Relaxed structures: P63mc BeO(10-10) on Fm-3m KF(100)

6 cells of BeO(10-10) on 5 of KF(100), with [1-210] along [001]; the film is strained by +0.7% and −1.9% in the plane and +0.4% along its normal. The learned potential PET-MAD placed the film on the substrate, for up to three pairs of terminations. DFT then relaxed up to 6 Å on each side of the interface, with the rest of the substrate held and the rest of the film rigid, and the same atoms of each slab alone.

The interface (84 Be, 35 F, 35 K and 84 O atoms), relaxed in r2SCAN+rVV10:
238
Lattice="3.7311 3.7311 0 -11.1933 7.4622 0 0 0 48" pbc="T T F"
K 0 0 7.356
F -1.866 1.864 7.378
F 1.865 1.864 7.378
K -3.731 3.731 7.356
K 0 3.731 7.356
F -5.597 5.595 7.378
F -1.866 5.595 7.378
K -7.462 7.462 7.356
K -3.731 7.462 7.356
F -5.597 9.326 7.378
F 0.004 0.005 9.989
K -1.857 1.873 10.002
K 1.875 1.873 10.002
F -3.727 3.736 9.989
F 0.004 3.736 9.989
K -5.588 5.604 10.002
K -1.857 5.604 10.002
F -7.459 7.468 9.989
F -3.728 7.468 9.989
K -5.588 9.335 10.002
K 0 0 12.646
F -1.866 1.866 12.646
F 1.866 1.866 12.646
K -3.731 3.731 12.646
K 0 3.731 12.646
F -5.597 5.597 12.646
F -1.866 5.597 12.646
K -7.462 7.462 12.646
K -3.731 7.462 12.646
F -5.597 9.328 12.646
F 0 0 15.284
K -1.866 1.866 15.284
K 1.866 1.866 15.284
F -3.731 3.731 15.284
F 0 3.731 15.284
K -5.597 5.597 15.284
K -1.866 5.597 15.284
F -7.462 7.462 15.284
F -3.731 7.462 15.284
K -5.597 9.328 15.284
K 0 0 17.922
F -1.866 1.866 17.922
F 1.866 1.866 17.922
K -3.731 3.731 17.922
K 0 3.731 17.922
F -5.597 5.597 17.922
F -1.866 5.597 17.922
K -7.462 7.462 17.922
K -3.731 7.462 17.922
F -5.597 9.328 17.922
F -3.794 3.79 20.549
K -5.611 5.614 20.539
K -1.825 5.552 20.536
F -7.456 7.457 20.534
K -9.304 9.305 20.535
K -5.583 9.315 20.508
F -0.007 0.008 20.646
K -1.894 1.89 20.57
F 0.072 3.656 20.581
F -3.706 7.44 20.671
F -5.584 9.319 22.922
F -1.848 5.569 23
F -1.897 1.89 23.058
K -3.746 3.738 23.261
K -7.438 7.441 23.308
K -0.007 3.731 23.412
K -11.187 7.464 23.379
K -3.675 7.417 23.501
F -9.079 9.109 24.227
F -5.748 5.781 24.299
Be -6.114 6.163 25.833
Be -9.271 9.319 25.809
O -0.992 1.047 25.939
O 0.814 2.971 25.927
O -4.093 4.147 25.935
O -2.254 6.041 25.929
O -7.22 7.273 25.912
O -5.351 9.137 25.939
Be -3.058 3.112 26.248
Be -1.216 5.002 26.223
Be -11.147 7.47 26.281
Be -4.326 8.111 26.286
Be -0.446 2.38 26.617
Be -5.454 3.644 26.602
Be 1.406 4.232 26.615
Be -3.589 5.508 26.6
Be -8.538 6.753 26.581
O -9.721 7.933 26.638
Be -6.7 8.592 26.578
O -7.881 9.774 26.633
O -1.641 3.567 26.677
O -6.61 4.804 26.656
O 0.219 5.427 26.678
O -4.752 6.663 26.651
O -0.083 2.004 28.242
O 1.781 3.868 28.241
O -3.191 5.111 28.244
O -8.167 6.359 28.237
O -1.326 6.976 28.244
O -6.305 8.22 28.236
Be -10.091 8.315 28.246
Be -8.262 10.144 28.245
Be -2.036 3.958 28.307
Be -6.996 5.218 28.255
Be -0.173 5.821 28.307
Be -5.165 7.049 28.254
Be -1.385 1.438 29.012
O -2.57 2.625 29.028
Be 0.478 3.307 29.011
O -0.705 4.49 29.031
Be -4.511 4.565 29.014
O -5.678 5.732 29.028
Be -2.652 6.437 29.012
O -3.82 7.605 29.012
Be -7.613 7.667 29.004
O -8.789 8.843 29.027
Be -5.751 9.535 29
O -6.929 10.714 29.006
O -1.018 1.071 30.569
O 0.847 2.936 30.569
Be -2.958 3.014 30.578
O -4.128 4.18 30.569
Be -1.093 4.879 30.578
O -2.262 6.045 30.569
Be -6.067 6.123 30.578
O -7.237 7.289 30.569
Be -11.042 7.367 30.578
Be -4.202 7.989 30.578
Be -9.177 9.232 30.578
O -5.372 9.155 30.569
Be -0.471 2.391 31.358
Be -5.446 3.635 31.358
O -1.639 3.559 31.366
Be 1.394 4.257 31.358
O -6.614 4.803 31.366
O 0.226 5.424 31.366
Be -3.581 5.5 31.358
Be -8.555 6.744 31.358
O -4.748 6.668 31.366
O -9.723 7.912 31.366
Be -6.69 8.61 31.358
O -7.858 9.777 31.366
O -0.086 2.003 32.906
Be -2.025 3.947 32.914
O 1.78 3.869 32.906
O -3.195 5.112 32.906
Be -7 5.19 32.914
Be -0.16 5.812 32.914
O -8.17 6.356 32.906
O -1.329 6.978 32.906
Be -5.135 7.056 32.914
O -6.304 8.222 32.906
Be -10.11 8.3 32.914
Be -8.244 10.165 32.914
Be -1.404 1.458 33.694
O -2.572 2.626 33.703
Be 0.461 3.324 33.694
O -0.706 4.492 33.703
Be -4.513 4.567 33.694
O -5.681 5.735 33.703
Be -2.648 6.433 33.694
O -3.816 7.601 33.703
Be -7.623 7.677 33.694
O -8.79 8.845 33.703
Be -5.757 9.542 33.694
O -6.925 10.71 33.703
O -1.018 1.071 35.243
O 0.847 2.936 35.243
O -4.128 4.18 35.243
O -2.262 6.045 35.243
O -7.237 7.289 35.243
O -5.372 9.155 35.243
Be -2.958 3.014 35.251
Be -1.093 4.879 35.251
Be -6.067 6.123 35.251
Be -11.042 7.367 35.251
Be -4.202 7.989 35.251
Be -9.177 9.232 35.251
Be -0.471 2.391 36.031
Be -5.446 3.635 36.031
O -1.639 3.559 36.039
Be 1.394 4.257 36.031
O -6.614 4.803 36.039
O 0.226 5.424 36.039
Be -3.581 5.5 36.031
Be -8.555 6.744 36.031
O -4.748 6.668 36.039
O -9.723 7.912 36.039
Be -6.69 8.61 36.031
O -7.858 9.777 36.039
O -0.082 2.002 37.581
Be -2.018 3.936 37.596
O 1.783 3.867 37.581
O -3.192 5.111 37.581
Be -6.993 5.18 37.596
Be -0.153 5.802 37.596
O -8.166 6.355 37.581
Be -5.128 7.045 37.596
O -1.326 6.976 37.581
O -6.301 8.22 37.581
Be -10.102 8.289 37.596
Be -8.237 10.155 37.596
Be -1.415 1.468 38.32
Be 0.451 3.334 38.32
Be -4.524 4.578 38.32
Be -2.658 6.443 38.32
Be -7.633 7.687 38.32
Be -5.767 9.552 38.32
O -2.57 2.622 38.36
O -0.705 4.488 38.36
O -5.679 5.732 38.36
O -3.814 7.597 38.36
O -8.789 8.841 38.36
O -6.923 10.706 38.36
O -1.017 1.07 39.943
O 0.848 2.935 39.943
O -4.127 4.179 39.943
O -2.261 6.045 39.943
O -7.236 7.288 39.943
O -5.37 9.154 39.943
Be -2.951 3.003 40.015
Be -1.085 4.869 40.015
Be -6.06 6.112 40.015
Be -11.035 7.356 40.015
Be -4.194 7.978 40.015
Be -9.169 9.222 40.015
Be -0.576 2.495 40.431
Be -5.551 3.738 40.431
Be 1.289 4.36 40.431
Be -3.686 5.604 40.431
Be -8.66 6.848 40.431
Be -6.795 8.713 40.431
O -1.623 3.541 40.665
O -6.598 4.784 40.665
O 0.242 5.406 40.665
O -4.732 6.65 40.665
O -9.707 7.894 40.665
O -7.842 9.759 40.665

The strained slab of P63mc BeO(10-10) alone (84 Be and 84 O atoms), relaxed in r2SCAN+rVV10:
168
Lattice="3.7311 3.7311 0 -11.1933 7.4622 0 0 0 28" pbc="T T F"
O -1 1.054 6.63
O 0.866 2.919 6.63
O -4.109 4.163 6.63
O -2.244 6.029 6.63
O -7.218 7.272 6.63
O -5.353 9.138 6.63
Be -3.064 3.118 6.853
Be -1.198 4.983 6.853
Be -6.173 6.227 6.853
Be -11.148 7.471 6.853
Be -4.307 8.092 6.853
Be -9.282 9.336 6.853
Be -0.464 2.383 7.271
Be -5.438 3.627 7.271
O -1.641 3.561 7.347
Be 1.402 4.249 7.271
O -6.616 4.804 7.347
O 0.225 5.426 7.347
Be -3.573 5.492 7.271
Be -8.548 6.736 7.271
O -4.75 6.67 7.347
O -9.725 7.913 7.347
Be -6.682 8.601 7.271
O -7.859 9.779 7.347
O -0.082 2.002 8.938
O 1.783 3.867 8.938
O -3.191 5.111 8.938
O -8.166 6.355 8.938
O -1.326 6.976 8.938
O -6.3 8.221 8.938
Be -2.035 3.955 8.974
Be -7.01 5.199 8.974
Be -0.17 5.821 8.974
Be -5.145 7.065 8.973
Be -10.119 8.308 8.974
Be -8.254 10.174 8.974
Be -1.394 1.448 9.702
O -2.571 2.626 9.718
Be 0.471 3.314 9.702
O -0.706 4.492 9.718
Be -4.503 4.557 9.702
O -5.68 5.735 9.718
Be -2.638 6.423 9.702
O -3.815 7.601 9.718
Be -7.612 7.667 9.702
O -8.79 8.844 9.718
Be -5.747 9.533 9.702
O -6.924 10.71 9.718
O -1.018 1.071 11.265
O 0.848 2.936 11.265
Be -2.958 3.014 11.273
O -4.127 4.18 11.265
Be -1.092 4.879 11.273
O -2.262 6.045 11.265
Be -6.067 6.123 11.273
O -7.236 7.289 11.265
Be -11.042 7.367 11.273
Be -4.201 7.989 11.273
Be -9.176 9.232 11.273
O -5.371 9.155 11.265
Be -0.471 2.391 12.053
Be -5.446 3.635 12.053
O -1.639 3.559 12.061
Be 1.395 4.257 12.053
O -6.613 4.803 12.061
O 0.227 5.424 12.061
Be -3.58 5.5 12.053
Be -8.555 6.744 12.053
O -4.748 6.668 12.061
O -9.723 7.912 12.061
Be -6.689 8.61 12.053
O -7.857 9.777 12.061
O -0.085 2.003 13.602
Be -2.025 3.947 13.61
O 1.78 3.869 13.602
O -3.194 5.113 13.602
Be -7 5.19 13.61
Be -0.159 5.812 13.61
O -8.169 6.356 13.602
O -1.329 6.978 13.602
Be -5.134 7.056 13.61
O -6.304 8.222 13.602
Be -10.109 8.3 13.61
Be -8.243 10.165 13.61
Be -1.403 1.458 14.39
O -2.571 2.626 14.398
Be 0.462 3.324 14.39
O -0.706 4.492 14.398
Be -4.513 4.568 14.39
O -5.681 5.735 14.398
Be -2.647 6.433 14.39
O -3.815 7.601 14.398
Be -7.622 7.677 14.39
O -8.79 8.845 14.398
Be -5.756 9.542 14.39
O -6.924 10.71 14.398
O -1.018 1.071 15.939
O 0.848 2.936 15.939
Be -2.958 3.014 15.947
O -4.127 4.18 15.939
Be -1.092 4.879 15.947
O -2.262 6.045 15.939
Be -6.067 6.123 15.947
O -7.236 7.289 15.939
Be -11.042 7.367 15.947
Be -4.201 7.989 15.947
Be -9.176 9.232 15.947
O -5.371 9.155 15.939
Be -0.471 2.391 16.727
Be -5.446 3.635 16.727
O -1.639 3.559 16.735
Be 1.395 4.257 16.727
O -6.613 4.803 16.735
O 0.227 5.424 16.735
Be -3.58 5.5 16.727
Be -8.555 6.744 16.727
O -4.748 6.668 16.735
O -9.723 7.912 16.735
Be -6.689 8.61 16.727
O -7.857 9.777 16.735
O -0.082 2.002 18.276
Be -2.018 3.936 18.291
O 1.784 3.867 18.276
O -3.191 5.111 18.276
Be -6.992 5.18 18.291
Be -0.152 5.802 18.291
O -8.166 6.355 18.276
Be -5.127 7.046 18.291
O -1.325 6.977 18.276
O -6.3 8.22 18.276
Be -10.102 8.289 18.291
Be -8.236 10.155 18.291
Be -1.414 1.468 19.016
Be 0.452 3.334 19.016
Be -4.523 4.578 19.016
Be -2.658 6.443 19.016
Be -7.632 7.687 19.016
Be -5.767 9.553 19.016
O -2.569 2.622 19.055
O -0.704 4.488 19.055
O -5.679 5.732 19.055
O -3.813 7.597 19.055
O -8.788 8.841 19.055
O -6.923 10.707 19.055
O -1.017 1.07 20.639
O 0.849 2.935 20.639
O -4.126 4.179 20.639
O -2.26 6.045 20.639
O -7.235 7.288 20.639
O -5.37 9.154 20.639
Be -2.95 3.003 20.711
Be -1.084 4.869 20.711
Be -6.059 6.112 20.711
Be -11.034 7.356 20.711
Be -4.194 7.978 20.711
Be -9.169 9.222 20.711
Be -0.576 2.495 21.126
Be -5.55 3.738 21.126
Be 1.29 4.36 21.126
Be -3.685 5.604 21.126
Be -8.66 6.848 21.126
Be -6.794 8.713 21.126
O -1.623 3.541 21.36
O -6.597 4.784 21.36
O 0.243 5.406 21.36
O -4.732 6.65 21.36
O -9.707 7.894 21.36
O -7.841 9.759 21.36
